Relaxed structures: F-43m AlAs(100) on C2/m Al2O3(100)

2 cells of AlAs(100) on 2 of Al2O3(100), with [001] along [001]; the film is strained by +2.4% and −1.0% in the plane and −0.6% along its normal. The learned potential PET-MAD placed the film on the substrate, for up to three pairs of terminations. DFT then relaxed up to 6 Å on each side of the interface, with the rest of the substrate held and the rest of the film rigid, and the same atoms of each slab alone.

The strained slab of F-43m AlAs(100) alone (14 Al and 14 As atoms), relaxed in r2SCAN+rVV10:
28
Lattice="0 5.6097 0 -5.8057 0 0 0 0 30.24" pbc="T T F"
As -4.538 1.452 6.575
As -1.264 3.863 6.573
Al -2.903 5.46 6.675
Al -5.803 5.461 8.049
Al -2.899 2.656 8.066
As -1.451 1.244 9.495
As -4.345 4.071 9.494
Al -5.8 2.657 10.892
Al -2.897 5.462 10.905
As -4.347 1.256 12.302
As -1.444 4.061 12.302
Al -2.896 2.659 13.71
Al -5.798 5.463 13.71
As -1.444 1.256 15.118
As -4.347 4.061 15.118
Al -5.798 2.659 16.526
Al -2.896 5.463 16.526
As -4.347 1.256 17.934
As -1.444 4.061 17.934
Al -2.896 2.659 19.342
Al -5.798 5.463 19.342
As -1.453 1.269 20.745
As -4.337 4.049 20.747
Al -5.802 2.661 22.19
Al -2.897 5.469 22.179
Al -2.897 2.666 23.452
As -4.533 1.066 23.644
As -1.258 4.262 23.645

The interface (46 Al, 14 As and 48 O atoms), relaxed in r2SCAN+rVV10:
108
Lattice="0 5.6097 0 -5.8057 0 0 0 0 57.6" pbc="T T F"
O -4.354 1.139 6.746
O -1.451 1.139 6.746
O -4.355 4.311 6.77
O -1.452 4.311 6.77
Al -2.902 5.534 7.004
Al 0 5.534 7.004
Al -4.354 2.719 7.584
Al -1.451 2.719 7.584
O -5.805 2.703 8.599
O -2.902 2.703 8.599
O -5.805 5.559 8.823
O -2.902 5.559 8.823
Al -4.354 5.522 9.79
Al -1.451 5.522 9.79
Al -5.805 2.798 10.481
Al -2.902 2.798 10.481
O -4.354 3.965 10.573
O -1.451 3.965 10.573
O -4.353 1.454 10.679
O -1.451 1.454 10.679
O -2.903 2.636 12.427
O 0 2.636 12.427
O -2.903 0.106 12.555
O 0 0.106 12.555
Al -4.354 1.284 12.597
Al -1.451 1.284 12.597
Al -2.903 4.162 13.365
Al 0 4.162 13.365
O -4.354 4.113 14.347
O -1.451 4.113 14.347
O -4.354 1.406 14.456
O -1.451 1.406 14.456
Al -2.903 1.357 15.437
Al 0 1.357 15.437
Al -4.354 4.235 16.205
Al -1.451 4.235 16.205
O -2.903 5.413 16.247
O 0 5.413 16.247
O -2.903 2.883 16.375
O 0 2.883 16.375
O -4.354 4.061 18.129
O -1.451 4.061 18.129
O -4.354 1.531 18.257
O -1.451 1.531 18.257
Al -2.903 2.709 18.299
Al 0 2.709 18.299
Al -4.354 5.587 19.067
Al -1.451 5.587 19.067
O -2.903 5.538 20.048
O 0 5.538 20.048
O -2.903 2.831 20.157
O 0 2.831 20.157
Al -4.354 2.782 21.139
Al -1.451 2.782 21.139
Al -2.903 0.05 21.907
Al 0 0.05 21.907
O -4.354 1.228 21.949
O -1.451 1.228 21.949
O -4.354 4.308 22.077
O -1.451 4.308 22.077
O -2.9 5.484 23.833
O -0.001 5.484 23.833
O -2.9 2.971 23.948
O 0 2.971 23.948
Al -4.353 4.139 24.023
Al -1.45 4.141 24.024
Al -2.897 1.414 24.73
Al -0.001 1.413 24.73
O -4.352 1.375 25.691
O -1.449 1.375 25.706
O -4.351 4.233 25.903
O -1.449 4.233 25.908
Al -5.801 4.213 26.915
Al -2.901 4.213 26.917
Al -4.352 1.398 27.504
Al -1.445 1.394 27.535
O -5.796 2.63 27.737
O -2.906 2.626 27.731
O -5.794 0.176 27.755
O -2.907 0.175 27.765
As -1.622 1.689 30.666
Al -2.38 0.301 32.348
Al -0.226 2.398 32.363
As -4.227 1.32 33.648
As -1.27 4.184 33.698
Al -2.79 2.781 35.064
Al -5.649 5.569 35.137
As -1.328 1.38 36.497
As -4.207 4.159 36.519
Al -5.667 2.767 37.913
Al -2.764 5.572 37.913
As -4.216 1.365 39.321
As -1.313 4.169 39.321
Al -2.764 2.767 40.729
Al -5.667 5.572 40.729
As -1.313 1.365 42.137
As -4.216 4.169 42.137
Al -5.667 2.767 43.545
Al -2.764 5.572 43.545
As -4.216 1.365 44.953
As -1.313 4.169 44.953
Al -2.79 2.758 46.354
Al -5.645 5.585 46.353
As -1.314 1.365 47.749
As -4.22 4.169 47.796
Al -0.249 3.137 49.075
Al -2.384 5.204 49.072
As -1.316 4.173 50.863

The strained slab of F-43m AlAs(100) alone (14 Al and 14 As atoms), relaxed in r2SCAN+rVV10:
28
Lattice="0 5.6097 0 -5.8057 0 0 0 0 33.6" pbc="T T F"
As -1.355 1.398 6.666
Al -2.37 0.328 8.435
Al -0.253 2.378 8.435
As -4.218 1.348 9.722
As -1.306 4.162 9.768
Al -2.787 2.768 11.166
Al -5.644 5.551 11.178
As -1.314 1.356 12.566
As -4.213 4.157 12.591
Al -5.665 2.755 13.982
Al -2.763 5.56 13.982
As -4.214 1.353 15.39
As -1.311 4.158 15.39
Al -2.763 2.755 16.799
Al -5.665 5.56 16.799
As -1.311 1.353 18.206
As -4.214 4.158 18.206
Al -5.665 2.755 19.614
Al -2.763 5.56 19.614
As -4.214 1.353 21.022
As -1.311 4.158 21.022
Al -2.788 2.747 22.423
Al -5.643 5.573 22.422
As -1.312 1.353 23.819
As -4.218 4.157 23.865
Al -0.247 3.126 25.145
Al -2.382 5.193 25.142
As -1.314 4.162 26.932
